Relaxed structures from a DFT study of these cases:
- the reaction NH2* + EtOH → OEt* + NH3 (EtOH = ethanol) on amorphous Si3N4 with 4.3 NH2 and 4.3 NH per nm²
- the reaction EtOH → OEt* + H* (by O-H scission, opening one of the surface's Si-N bonds; EtOH = ethanol) on amorphous Si3N4 with 4.3 NH2 and 4.3 NH per nm²
- ethanol adsorbed on amorphous Si3N4 with 4.3 NH2 and 4.3 NH per nm²

They can include metastable forms and reference structures, such as a clean host or a free molecule. Learned potentials proposed many of the starting structures, and made any amorphous part.

A slab (C2H34N46OSi31), relaxed in r2SCAN+rVV10 with the first 39 atoms held:
114
Lattice="10.7284 0 0 0.5929 10.8538 0 0 0 27.5" pbc="T T F"
H 2.188 4.547 6
H 5.754 2.33 6.18
H 10.494 4.26 6.169
H 3.997 7.335 6.398
H 6.981 8.052 6.418
H 3.483 2.948 6.589
H 6.258 10.457 6.727
H 5.228 4.858 6.786
Si 1.007 4.578 6.898
H 1.956 8.568 7.009
H 10.335 1.802 7.178
N 3.734 6.919 7.282
Si 5.192 1.868 7.478
N 3.711 2.662 7.536
N 8.811 6.255 7.483
H 2.967 10.382 7.474
N 5.474 0.144 7.553
H 8.732 0.884 7.606
H 11.187 8.916 7.608
N 0.959 6.191 7.706
Si 7.428 7.49 7.714
N 8.138 0.096 7.828
Si 4.791 5.75 7.882
Si 2.231 7.385 7.867
N 10.335 8.554 8.019
N 1.193 3.546 8.276
Si 10.277 6.88 8.401
N 3.258 10.443 8.433
Si 10.619 2.415 8.501
N 6.178 6.616 8.522
Si 6.696 0.455 8.708
N 6.376 2.136 8.84
Si 2.89 3.427 8.774
Si 9.291 9.658 8.783
Si 8.696 4.95 8.914
N 7.897 8.588 8.904
N 9.094 3.269 8.985
N 3.942 4.813 9.137
N 2.371 7.853 9.543
Si 2.26 0.795 9.617
N 0.537 1.139 9.565
Si 3.484 9.262 9.63
Si 7.496 3.03 9.839
N 9.805 5.959 9.788
N 7.274 4.742 9.891
N 3.078 2.264 10
N 4.977 8.63 10.001
Si 6.637 8.916 10.039
Si 6.422 6.201 10.215
N 7.1 10.53 10.343
N 9.642 10.514 10.319
Si 3.918 5.1 10.817
N 3.418 10.559 10.809
Si 10.519 0.268 10.902
Si 1.961 7.076 11.1
N 7.034 7.588 11.097
N 5.006 6.289 11.237
N 2.292 5.351 11.261
N 7.786 2.464 11.46
Si 10.036 5.749 11.452
Si 8.419 10.327 11.513
Si 3.658 2.451 11.623
N 4.632 3.804 11.62
Si 4.698 7.945 11.618
N 0.956 9.684 11.621
N 10.531 4.117 11.838
N 11.11 7.057 11.763
N 3.029 7.996 12.143
N 4.737 1.266 12.232
N 10.478 1.363 12.271
Si 9.423 2.776 12.282
Si 4.373 10.705 12.262
Si 1.465 4.259 12.369
Si 10.628 8.576 12.431
N 8.949 8.853 12.383
Si 6.446 1.77 12.545
H 4.987 4.107 12.521
N 8.735 6.028 12.523
N 2.228 2.703 12.586
Si 7.9 7.499 12.553
N 5.258 9.28 12.588
Si 2.139 9.368 12.844
N 7.38 0.384 12.892
Si 1.266 1.403 13.226
H 8.57 5.305 13.216
N 2.938 10.837 13.318
H 5.753 9.12 13.46
H 7.875 10.687 13.732
N 6.214 2.776 13.914
N 8.987 3.235 13.898
N 1.641 5.01 13.939
N 0.856 8.812 13.883
H 6.767 3.609 14.042
H 1.193 5.917 14.015
N 6.97 7.587 14.012
H 6.225 6.903 14.131
H 5.268 2.908 14.236
H 3.52 5.403 14.174
H 8.416 2.572 14.41
H 9.825 3.401 14.446
O 4.443 5.468 14.512
H 0.962 8.154 14.641
H 1.34 4.417 14.706
N 0.78 1.852 14.829
H 7.525 7.606 14.858
H 10.71 1.324 15.164
H 1.529 1.73 15.501
H 4.176 3.981 15.944
C 4.388 5.059 15.872
H 6.532 4.882 16.016
H 3.572 5.58 16.391
C 5.708 5.371 16.54
H 5.888 6.448 16.542
H 5.707 5.022 17.573

A slab (C2H34N46OSi31), relaxed in r2SCAN+rVV10 with the first 39 atoms held:
114
Lattice="10.7284 0 0 0.5929 10.8538 0 0 0 27.5" pbc="T T F"
H 2.188 4.547 6
H 5.754 2.33 6.18
H 10.494 4.26 6.169
H 3.997 7.335 6.398
H 6.981 8.052 6.418
H 3.483 2.948 6.589
H 6.258 10.457 6.727
H 5.228 4.858 6.786
Si 1.007 4.578 6.898
H 1.956 8.568 7.009
H 10.335 1.802 7.178
N 3.734 6.919 7.282
Si 5.192 1.868 7.478
N 3.711 2.662 7.536
N 8.811 6.255 7.483
H 2.967 10.382 7.474
N 5.474 0.144 7.553
H 8.732 0.884 7.606
H 11.187 8.916 7.608
N 0.959 6.191 7.706
Si 7.428 7.49 7.714
N 8.138 0.096 7.828
Si 4.791 5.75 7.882
Si 2.231 7.385 7.867
N 10.335 8.554 8.019
N 1.193 3.546 8.276
Si 10.277 6.88 8.401
N 3.258 10.443 8.433
Si 10.619 2.415 8.501
N 6.178 6.616 8.522
Si 6.696 0.455 8.708
N 6.376 2.136 8.84
Si 2.89 3.427 8.774
Si 9.291 9.658 8.783
Si 8.696 4.95 8.914
N 7.897 8.588 8.904
N 9.094 3.269 8.985
N 3.942 4.813 9.137
N 2.371 7.853 9.543
Si 2.26 0.795 9.618
N 0.538 1.139 9.565
Si 3.484 9.262 9.63
Si 7.496 3.03 9.84
N 9.806 5.958 9.787
N 7.274 4.742 9.892
N 3.079 2.264 10
N 4.977 8.63 10.003
Si 6.637 8.916 10.039
Si 6.421 6.201 10.213
N 7.1 10.529 10.343
N 9.641 10.514 10.32
Si 3.918 5.1 10.817
N 3.419 10.559 10.81
Si 10.519 0.268 10.902
Si 1.961 7.076 11.1
N 7.035 7.587 11.095
N 5.006 6.289 11.233
N 2.292 5.351 11.262
N 7.785 2.465 11.461
Si 10.039 5.748 11.451
Si 8.417 10.33 11.514
Si 3.659 2.451 11.623
N 4.632 3.804 11.619
Si 4.697 7.944 11.62
N 0.956 9.683 11.62
N 10.531 4.116 11.836
N 11.11 7.058 11.763
N 3.028 7.996 12.144
N 4.738 1.267 12.235
N 10.478 1.362 12.271
Si 9.424 2.775 12.282
Si 4.373 10.706 12.264
Si 1.465 4.256 12.367
Si 10.626 8.577 12.429
N 8.946 8.854 12.385
H 4.999 4.102 12.517
N 8.741 6.028 12.524
Si 7.902 7.496 12.548
Si 6.445 1.775 12.553
N 2.227 2.701 12.584
N 5.256 9.278 12.591
Si 2.138 9.368 12.845
N 7.379 0.387 12.894
Si 1.266 1.402 13.226
H 8.567 5.3 13.21
N 2.937 10.835 13.319
H 5.766 9.122 13.455
H 7.878 10.69 13.735
N 6.212 2.785 13.916
N 8.991 3.235 13.897
N 1.639 5.005 13.94
N 0.85 8.816 13.882
H 1.186 5.909 14.015
N 6.954 7.56 14.001
H 6.782 3.604 14.062
H 3.508 5.377 14.147
H 6.212 6.865 14.067
H 5.272 2.934 14.247
H 8.422 2.572 14.412
H 9.83 3.403 14.443
O 4.451 5.474 14.424
H 0.943 8.166 14.647
H 1.337 4.407 14.704
N 0.78 1.85 14.83
H 7.496 7.534 14.856
H 10.707 1.326 15.161
H 1.527 1.724 15.503
H 4.46 7.953 15.478
H 2.844 7.278 15.697
C 4.424 5.816 15.803
C 3.88 7.214 16.035
H 5.455 5.74 16.162
H 3.833 5.08 16.366
H 3.909 7.474 17.096

A slab (C2H34N46OSi31), relaxed in r2SCAN+rVV10 with the first 39 atoms held:
114
Lattice="10.7284 0 0 0.5929 10.8538 0 0 0 27.5" pbc="T T F"
H 2.188 4.547 6
H 5.754 2.33 6.18
H 10.494 4.26 6.169
H 3.997 7.335 6.398
H 6.981 8.052 6.418
H 3.483 2.948 6.589
H 6.258 10.457 6.727
H 5.228 4.858 6.786
Si 1.007 4.578 6.898
H 1.956 8.568 7.009
H 10.335 1.802 7.178
N 3.734 6.919 7.282
Si 5.192 1.868 7.478
N 3.711 2.662 7.536
N 8.811 6.255 7.483
H 2.967 10.382 7.474
N 5.474 0.144 7.553
H 8.732 0.884 7.606
H 11.187 8.916 7.608
N 0.959 6.191 7.706
Si 7.428 7.49 7.714
N 8.138 0.096 7.828
Si 4.791 5.75 7.882
Si 2.231 7.385 7.867
N 10.335 8.554 8.019
N 1.193 3.546 8.276
Si 10.277 6.88 8.401
N 3.258 10.443 8.433
Si 10.619 2.415 8.501
N 6.178 6.616 8.522
Si 6.696 0.455 8.708
N 6.376 2.136 8.84
Si 2.89 3.427 8.774
Si 9.291 9.658 8.783
Si 8.696 4.95 8.914
N 7.897 8.588 8.904
N 9.094 3.269 8.985
N 3.942 4.813 9.137
N 2.371 7.853 9.543
Si 2.257 0.797 9.612
N 0.538 1.138 9.56
Si 3.483 9.261 9.634
Si 7.496 3.031 9.835
N 9.803 5.959 9.789
N 7.271 4.74 9.885
N 3.076 2.263 9.999
N 4.98 8.644 10.034
Si 6.644 8.91 10.042
Si 6.425 6.201 10.217
N 7.098 10.529 10.341
N 9.642 10.525 10.313
Si 3.912 5.101 10.819
N 3.409 10.562 10.807
Si 10.522 0.268 10.897
Si 1.958 7.071 11.107
N 7.042 7.585 11.094
N 5.008 6.282 11.239
N 2.288 5.347 11.269
N 7.784 2.47 11.458
Si 10.026 5.746 11.454
Si 8.42 10.34 11.506
Si 3.646 2.448 11.623
N 4.629 3.795 11.605
Si 4.71 7.936 11.638
N 0.957 9.681 11.613
N 10.525 4.117 11.84
N 11.102 7.057 11.765
N 4.733 1.263 12.229
N 3.033 7.992 12.152
Si 4.37 10.701 12.249
N 10.478 1.357 12.268
Si 9.427 2.776 12.276
Si 1.463 4.265 12.4
Si 10.618 8.579 12.423
N 8.939 8.864 12.364
Si 6.446 1.768 12.534
H 5.049 4.079 12.479
N 8.703 6.012 12.509
N 2.22 2.693 12.588
Si 7.898 7.503 12.565
N 5.276 9.278 12.617
Si 2.134 9.363 12.842
N 7.392 0.399 12.891
Si 1.264 1.393 13.225
H 8.611 5.319 13.244
N 2.947 10.824 13.322
H 5.402 9.092 13.605
H 7.742 10.659 13.677
N 6.183 2.752 13.923
N 8.984 3.198 13.908
N 0.843 8.822 13.878
N 1.62 4.979 13.958
N 7.027 7.508 14.047
H 1.322 5.937 14.068
H 5.237 2.93 14.222
H 6.826 3.49 14.17
H 8.513 2.448 14.403
H 9.826 3.406 14.436
H 7.065 6.676 14.615
H 0.934 8.165 14.639
H 7.011 8.334 14.629
N 0.765 1.809 14.833
H 1.353 4.413 14.752
H 10.705 1.256 15.15
H 9.363 9.967 15.22
H 5.467 0.162 15.302
H 1.509 1.694 15.51
O 6.718 10.338 15.493
H 7.385 1.082 15.887
C 8.97 10.05 16.236
C 7.161 0.088 16.288
H 8.727 9.047 16.593
H 9.758 10.452 16.876
H 6.805 0.207 17.318

A slab (C2H34N46OSi31), relaxed in r2SCAN+rVV10 with the first 39 atoms held:
114
Lattice="10.7284 0 0 0.5929 10.8538 0 0 0 27.5" pbc="T T F"
H 2.188 4.547 6
H 5.754 2.33 6.18
H 10.494 4.26 6.169
H 3.997 7.335 6.398
H 6.981 8.052 6.418
H 3.483 2.948 6.589
H 6.258 10.457 6.727
H 5.228 4.858 6.786
Si 1.007 4.578 6.898
H 1.956 8.568 7.009
H 10.335 1.802 7.178
N 3.734 6.919 7.282
Si 5.192 1.868 7.478
N 3.711 2.662 7.536
N 8.811 6.255 7.483
H 2.967 10.382 7.474
N 5.474 0.144 7.553
H 8.732 0.884 7.606
H 11.187 8.916 7.608
N 0.959 6.191 7.706
Si 7.428 7.49 7.714
N 8.138 0.096 7.828
Si 4.791 5.75 7.882
Si 2.231 7.385 7.867
N 10.335 8.554 8.019
N 1.193 3.546 8.276
Si 10.277 6.88 8.401
N 3.258 10.443 8.433
Si 10.619 2.415 8.501
N 6.178 6.616 8.522
Si 6.696 0.455 8.708
N 6.376 2.136 8.84
Si 2.89 3.427 8.774
Si 9.291 9.658 8.783
Si 8.696 4.95 8.914
N 7.897 8.588 8.904
N 9.094 3.269 8.985
N 3.942 4.813 9.137
N 2.371 7.853 9.543
Si 2.26 0.796 9.617
N 0.538 1.139 9.565
Si 3.484 9.262 9.63
Si 7.496 3.03 9.84
N 9.806 5.958 9.787
N 7.274 4.742 9.892
N 3.078 2.264 10.001
N 4.977 8.63 10.002
Si 6.637 8.916 10.039
Si 6.421 6.201 10.213
N 7.099 10.529 10.343
N 9.641 10.514 10.32
Si 3.918 5.1 10.817
N 3.419 10.559 10.81
Si 10.52 0.268 10.902
Si 1.961 7.076 11.1
N 7.036 7.587 11.094
N 5.006 6.289 11.232
N 2.292 5.351 11.262
N 7.786 2.464 11.461
Si 10.038 5.748 11.451
Si 8.417 10.331 11.514
Si 3.659 2.451 11.624
N 4.631 3.805 11.62
Si 4.696 7.944 11.619
N 0.956 9.683 11.62
N 10.531 4.116 11.836
N 11.109 7.058 11.763
N 3.028 7.996 12.144
N 4.738 1.266 12.234
N 10.479 1.362 12.271
Si 9.424 2.775 12.281
Si 4.373 10.706 12.264
Si 1.465 4.256 12.368
Si 10.626 8.577 12.43
N 8.945 8.854 12.385
H 4.998 4.103 12.518
N 8.742 6.029 12.525
Si 7.901 7.497 12.549
Si 6.444 1.775 12.554
N 2.227 2.701 12.584
N 5.256 9.278 12.591
Si 2.138 9.367 12.846
N 7.38 0.387 12.894
Si 1.266 1.402 13.227
H 8.564 5.299 13.209
N 2.938 10.834 13.32
H 5.762 9.121 13.457
H 7.876 10.689 13.734
N 6.211 2.783 13.917
N 8.99 3.233 13.898
N 1.641 5.004 13.941
N 0.85 8.816 13.882
H 1.182 5.905 14.022
N 6.953 7.561 14.002
H 6.785 3.599 14.067
H 3.514 5.391 14.132
H 6.208 6.867 14.066
H 5.27 2.935 14.246
H 8.429 2.565 14.414
H 9.828 3.41 14.442
O 4.454 5.487 14.416
H 0.945 8.161 14.644
H 1.348 4.402 14.704
N 0.78 1.848 14.831
H 7.496 7.531 14.856
H 10.701 1.33 15.157
H 1.524 1.708 15.505
H 4.488 7.949 15.522
H 2.858 7.295 15.679
C 4.413 5.808 15.8
C 3.882 7.208 16.047
H 5.438 5.714 16.172
H 3.804 5.07 16.342
H 3.883 7.447 17.114

A slab (C2H34N46OSi31), relaxed in r2SCAN+rVV10 with the first 39 atoms held:
114
Lattice="10.7284 0 0 0.5929 10.8538 0 0 0 27.5" pbc="T T F"
H 2.188 4.547 6
H 5.754 2.33 6.18
H 10.494 4.26 6.169
H 3.997 7.335 6.398
H 6.981 8.052 6.418
H 3.483 2.948 6.589
H 6.258 10.457 6.727
H 5.228 4.858 6.786
Si 1.007 4.578 6.898
H 1.956 8.568 7.009
H 10.335 1.802 7.178
N 3.734 6.919 7.282
Si 5.192 1.868 7.478
N 3.711 2.662 7.536
N 8.811 6.255 7.483
H 2.967 10.382 7.474
N 5.474 0.144 7.553
H 8.732 0.884 7.606
H 11.187 8.916 7.608
N 0.959 6.191 7.706
Si 7.428 7.49 7.714
N 8.138 0.096 7.828
Si 4.791 5.75 7.882
Si 2.231 7.385 7.867
N 10.335 8.554 8.019
N 1.193 3.546 8.276
Si 10.277 6.88 8.401
N 3.258 10.443 8.433
Si 10.619 2.415 8.501
N 6.178 6.616 8.522
Si 6.696 0.455 8.708
N 6.376 2.136 8.84
Si 2.89 3.427 8.774
Si 9.291 9.658 8.783
Si 8.696 4.95 8.914
N 7.897 8.588 8.904
N 9.094 3.269 8.985
N 3.942 4.813 9.137
N 2.371 7.853 9.543
Si 2.259 0.795 9.613
N 0.538 1.138 9.562
Si 3.483 9.259 9.626
Si 7.494 3.03 9.841
N 9.802 5.961 9.788
N 7.274 4.742 9.891
N 3.079 2.258 9.993
N 4.978 8.628 9.997
Si 6.638 8.917 10.037
Si 6.424 6.2 10.216
N 7.102 10.53 10.343
N 9.645 10.518 10.315
Si 3.917 5.097 10.824
N 3.416 10.555 10.806
Si 10.522 0.271 10.899
Si 1.963 7.068 11.1
N 7.032 7.593 11.102
N 5.012 6.284 11.246
N 2.289 5.348 11.26
N 7.781 2.468 11.465
Si 10.039 5.745 11.452
Si 8.424 10.336 11.509
Si 3.653 2.449 11.618
N 4.63 3.795 11.604
Si 4.703 7.942 11.613
N 0.966 9.689 11.616
N 10.529 4.116 11.835
N 11.11 7.059 11.76
N 3.035 7.995 12.139
N 4.744 1.264 12.218
Si 4.388 10.705 12.239
N 10.472 1.357 12.271
Si 9.428 2.78 12.281
Si 1.469 4.266 12.396
Si 10.64 8.579 12.426
N 8.962 8.863 12.375
H 5.055 4.018 12.499
N 8.727 6.025 12.515
Si 7.921 7.51 12.543
Si 6.445 1.776 12.55
N 2.219 2.695 12.569
N 5.255 9.276 12.589
Si 2.149 9.367 12.835
N 7.382 0.386 12.893
Si 1.26 1.414 13.221
H 8.577 5.321 13.23
N 2.954 10.837 13.315
H 5.814 9.134 13.424
H 7.887 10.684 13.731
N 6.152 2.831 13.861
N 8.998 3.203 13.913
N 1.625 4.982 13.949
N 0.867 8.817 13.878
N 7.035 7.653 14.033
H 1.321 5.936 14.074
H 6.867 3.42 14.258
H 6.372 6.918 14.25
H 8.554 2.443 14.418
H 9.846 3.427 14.426
H 5.37 2.632 14.471
H 0.972 8.153 14.631
N 0.806 1.845 14.831
H 1.422 4.41 14.755
H 7.622 7.802 14.844
H 3.287 0.521 14.896
H 10.787 1.279 15.213
H 6.133 10.729 15.253
H 1.584 1.821 15.483
H 4.297 9.059 15.543
O 3.799 0.947 15.616
C 4.779 0.012 16.039
C 4.772 9.523 16.412
H 5.543 8.84 16.776
H 5.284 0.462 16.897
H 4.018 9.647 17.191

A slab (H28N46Si31), relaxed in r2SCAN+rVV10 with the first 39 atoms held:
105
Lattice="10.7284 0 0 0.5929 10.8538 0 0 0 27.5" pbc="T T F"
H 2.188 4.547 6
H 5.754 2.33 6.18
H 10.494 4.26 6.169
H 3.997 7.335 6.398
H 6.981 8.052 6.418
H 3.483 2.948 6.589
H 6.258 10.457 6.727
H 5.228 4.858 6.786
Si 1.007 4.578 6.898
H 1.956 8.568 7.009
H 10.335 1.802 7.178
N 3.734 6.919 7.282
Si 5.192 1.868 7.478
N 3.711 2.662 7.536
N 8.811 6.255 7.483
H 2.967 10.382 7.474
N 5.474 0.144 7.553
H 8.732 0.884 7.606
H 11.187 8.916 7.608
N 0.959 6.191 7.706
Si 7.428 7.49 7.714
N 8.138 0.096 7.828
Si 4.791 5.75 7.882
Si 2.231 7.385 7.867
N 10.335 8.554 8.019
N 1.193 3.546 8.276
Si 10.277 6.88 8.401
N 3.258 10.443 8.433
Si 10.619 2.415 8.501
N 6.178 6.616 8.522
Si 6.696 0.455 8.708
N 6.376 2.136 8.84
Si 2.89 3.427 8.774
Si 9.291 9.658 8.783
Si 8.696 4.95 8.914
N 7.897 8.588 8.904
N 9.094 3.269 8.985
N 3.942 4.813 9.137
N 2.371 7.853 9.543
Si 2.254 0.796 9.612
N 0.534 1.143 9.567
Si 3.473 9.262 9.639
Si 7.492 3.033 9.843
N 9.796 5.969 9.789
N 7.276 4.75 9.899
N 3.075 2.262 9.995
N 4.975 8.641 9.992
Si 6.624 8.929 10.009
Si 6.405 6.203 10.218
N 7.101 10.532 10.341
N 9.648 10.518 10.304
Si 3.915 5.084 10.821
N 3.396 10.564 10.811
Si 10.522 0.264 10.901
Si 1.999 7.075 11.111
N 6.943 7.638 11.145
N 4.995 6.275 11.227
N 2.299 5.344 11.275
Si 10.056 5.749 11.45
N 7.771 2.462 11.465
Si 8.432 10.296 11.489
Si 3.641 2.438 11.621
N 4.633 3.779 11.61
Si 4.778 7.948 11.632
N 0.956 9.677 11.618
N 10.53 4.109 11.812
N 0.412 7.046 11.758
N 3.076 8.022 12.14
N 4.719 1.245 12.227
N 10.451 1.352 12.276
Si 9.423 2.785 12.269
N 8.962 8.821 12.319
Si 4.325 10.701 12.278
Si 1.463 4.259 12.394
Si 10.637 8.555 12.414
Si 6.426 1.743 12.528
H 5.024 4.055 12.503
N 8.758 6.04 12.527
N 2.209 2.685 12.576
Si 7.894 7.487 12.564
N 5.223 9.286 12.694
H 6.187 9.575 12.832
N 7.273 0.286 12.858
Si 2.133 9.356 12.85
H 8.514 5.269 13.142
Si 1.244 1.399 13.23
N 2.907 10.833 13.327
H 8.151 10.837 13.776
N 6.224 2.74 13.903
N 8.989 3.26 13.881
N 0.845 8.796 13.877
N 1.594 4.967 13.955
N 6.971 7.409 13.999
H 6.787 3.557 14.08
H 1.282 5.919 14.072
H 6.216 8.034 14.231
H 8.45 2.597 14.425
H 5.324 2.767 14.354
H 9.825 3.484 14.41
H 0.943 8.134 14.631
H 1.343 4.39 14.746
N 0.759 1.846 14.831
H 7.396 7.002 14.817
H 10.692 1.32 15.173
H 1.509 1.736 15.504

A slab (C2H34N46OSi31), relaxed in r2SCAN+rVV10 with the first 39 atoms held:
114
Lattice="10.7284 0 0 0.5929 10.8538 0 0 0 27.5" pbc="T T F"
H 2.188 4.547 6
H 5.754 2.33 6.18
H 10.494 4.26 6.169
H 3.997 7.335 6.398
H 6.981 8.052 6.418
H 3.483 2.948 6.589
H 6.258 10.457 6.727
H 5.228 4.858 6.786
Si 1.007 4.578 6.898
H 1.956 8.568 7.009
H 10.335 1.802 7.178
N 3.734 6.919 7.282
Si 5.192 1.868 7.478
N 3.711 2.662 7.536
N 8.811 6.255 7.483
H 2.967 10.382 7.474
N 5.474 0.144 7.553
H 8.732 0.884 7.606
H 11.187 8.916 7.608
N 0.959 6.191 7.706
Si 7.428 7.49 7.714
N 8.138 0.096 7.828
Si 4.791 5.75 7.882
Si 2.231 7.385 7.867
N 10.335 8.554 8.019
N 1.193 3.546 8.276
Si 10.277 6.88 8.401
N 3.258 10.443 8.433
Si 10.619 2.415 8.501
N 6.178 6.616 8.522
Si 6.696 0.455 8.708
N 6.376 2.136 8.84
Si 2.89 3.427 8.774
Si 9.291 9.658 8.783
Si 8.696 4.95 8.914
N 7.897 8.588 8.904
N 9.094 3.269 8.985
N 3.942 4.813 9.137
N 2.371 7.853 9.543
Si 2.217 0.8 9.607
N 0.507 1.114 9.603
Si 3.453 9.269 9.638
Si 7.498 3.034 9.834
N 9.794 5.987 9.788
N 7.273 4.748 9.89
N 3.056 2.262 9.998
N 4.971 8.69 9.965
Si 6.622 8.943 9.991
Si 6.387 6.193 10.202
N 7.153 10.536 10.327
N 9.756 10.386 10.368
Si 3.892 5.103 10.818
N 3.3 10.555 10.821
Si 10.582 0.185 11.057
Si 1.982 7.116 11.135
N 6.89 7.64 11.115
N 4.973 6.292 11.192
N 2.288 5.381 11.305
N 7.807 2.46 11.446
Si 10.031 5.774 11.445
Si 8.451 10.269 11.492
Si 3.649 2.475 11.612
N 4.64 3.81 11.586
Si 4.795 7.963 11.595
N 10.513 4.143 11.786
N 0.392 7.075 11.802
N 3.09 8.053 12.093
N 4.757 1.273 12.155
N 0.861 9.677 12.225
Si 4.346 10.745 12.232
N 10.519 1.407 12.291
Si 9.458 2.793 12.251
N 8.844 8.791 12.318
Si 1.423 4.288 12.397
Si 6.461 1.755 12.5
H 5.084 4.048 12.467
N 8.689 6.02 12.479
Si 7.798 7.452 12.546
N 2.239 2.765 12.602
Si 10.481 8.439 12.63
N 5.228 9.32 12.64
N 7.334 0.32 12.845
H 6.184 9.586 12.852
H 8.428 5.24 13.071
Si 2.346 9.326 13.09
N 2.412 0.086 13.318
Si 1.308 1.439 13.272
N 6.229 2.808 13.821
H 8.104 10.816 13.77
N 9.064 3.253 13.889
N 6.821 7.308 13.938
N 1.23 4.891 14.015
H 0.789 5.801 14.113
H 6.981 3.376 14.18
H 6.064 7.925 14.19
O 10.482 7.972 14.225
H 9.825 3.801 14.286
H 5.446 2.686 14.441
H 8.829 2.498 14.522
H 2.053 4.85 14.602
H 7.166 6.781 14.724
N 2.448 8.685 14.668
H 2.06 7.769 14.833
H 8.781 8.975 14.833
N 0.85 1.599 14.923
H 0.376 2.442 15.209
C 9.662 8.489 15.264
H 2.162 9.311 15.406
H 1.622 1.422 15.552
H 10.776 10.313 15.642
H 9.297 7.628 15.836
C 10.379 9.453 16.187
H 11.197 8.963 16.719
H 9.672 9.82 16.936

A slab (H28N46Si31), relaxed in r2SCAN+rVV10 with the first 39 atoms held:
105
Lattice="10.7284 0 0 0.5929 10.8538 0 0 0 27.5" pbc="T T F"
H 2.188 4.547 6
H 5.754 2.33 6.18
H 10.494 4.26 6.169
H 3.997 7.335 6.398
H 6.981 8.052 6.418
H 3.483 2.948 6.589
H 6.258 10.457 6.727
H 5.228 4.858 6.786
Si 1.007 4.578 6.898
H 1.956 8.568 7.009
H 10.335 1.802 7.178
N 3.734 6.919 7.282
Si 5.192 1.868 7.478
N 3.711 2.662 7.536
N 8.811 6.255 7.483
H 2.967 10.382 7.474
N 5.474 0.144 7.553
H 8.732 0.884 7.606
H 11.187 8.916 7.608
N 0.959 6.191 7.706
Si 7.428 7.49 7.714
N 8.138 0.096 7.828
Si 4.791 5.75 7.882
Si 2.231 7.385 7.867
N 10.335 8.554 8.019
N 1.193 3.546 8.276
Si 10.277 6.88 8.401
N 3.258 10.443 8.433
Si 10.619 2.415 8.501
N 6.178 6.616 8.522
Si 6.696 0.455 8.708
N 6.376 2.136 8.84
Si 2.89 3.427 8.774
Si 9.291 9.658 8.783
Si 8.696 4.95 8.914
N 7.897 8.588 8.904
N 9.094 3.269 8.985
N 3.942 4.813 9.137
N 2.371 7.853 9.543
Si 2.261 0.795 9.615
N 0.539 1.137 9.56
Si 3.485 9.261 9.629
Si 7.496 3.029 9.838
N 9.803 5.96 9.788
N 7.274 4.74 9.892
N 3.076 2.261 9.997
N 4.979 8.625 9.998
Si 6.638 8.917 10.039
Si 6.423 6.199 10.215
N 7.101 10.53 10.344
N 9.644 10.519 10.315
Si 3.917 5.099 10.823
N 3.425 10.559 10.807
Si 10.524 0.267 10.896
Si 1.962 7.069 11.101
N 7.037 7.589 11.097
N 5.012 6.284 11.248
N 2.291 5.347 11.266
N 7.788 2.459 11.458
Si 10.04 5.742 11.451
Si 8.423 10.338 11.51
Si 3.653 2.448 11.621
N 4.631 3.793 11.596
Si 4.698 7.945 11.614
N 0.964 9.682 11.611
N 10.53 4.112 11.832
N 11.109 7.056 11.76
N 3.033 7.994 12.141
N 4.741 1.269 12.238
N 10.481 1.354 12.268
Si 9.436 2.773 12.274
Si 4.378 10.706 12.261
Si 1.469 4.262 12.397
Si 10.636 8.577 12.423
N 8.958 8.863 12.375
Si 6.448 1.775 12.541
H 5.081 4.026 12.474
N 8.73 6.025 12.517
Si 7.918 7.508 12.541
N 2.224 2.694 12.581
N 5.262 9.278 12.585
Si 2.144 9.367 12.838
N 7.384 0.39 12.899
Si 1.27 1.397 13.224
H 8.577 5.319 13.228
N 2.944 10.831 13.315
H 5.775 9.126 13.446
H 7.847 10.669 13.719
N 6.192 2.858 13.839
N 9.006 3.192 13.908
N 0.859 8.815 13.876
N 1.613 4.977 13.957
N 7.027 7.641 14.03
H 1.28 5.923 14.071
H 6.91 3.469 14.195
H 6.337 6.922 14.218
H 8.564 2.43 14.412
H 5.359 2.798 14.4
H 9.851 3.422 14.423
H 0.966 8.148 14.626
H 1.364 4.398 14.747
N 0.784 1.822 14.833
H 7.617 7.735 14.847
H 10.732 1.269 15.168
H 1.54 1.71 15.498
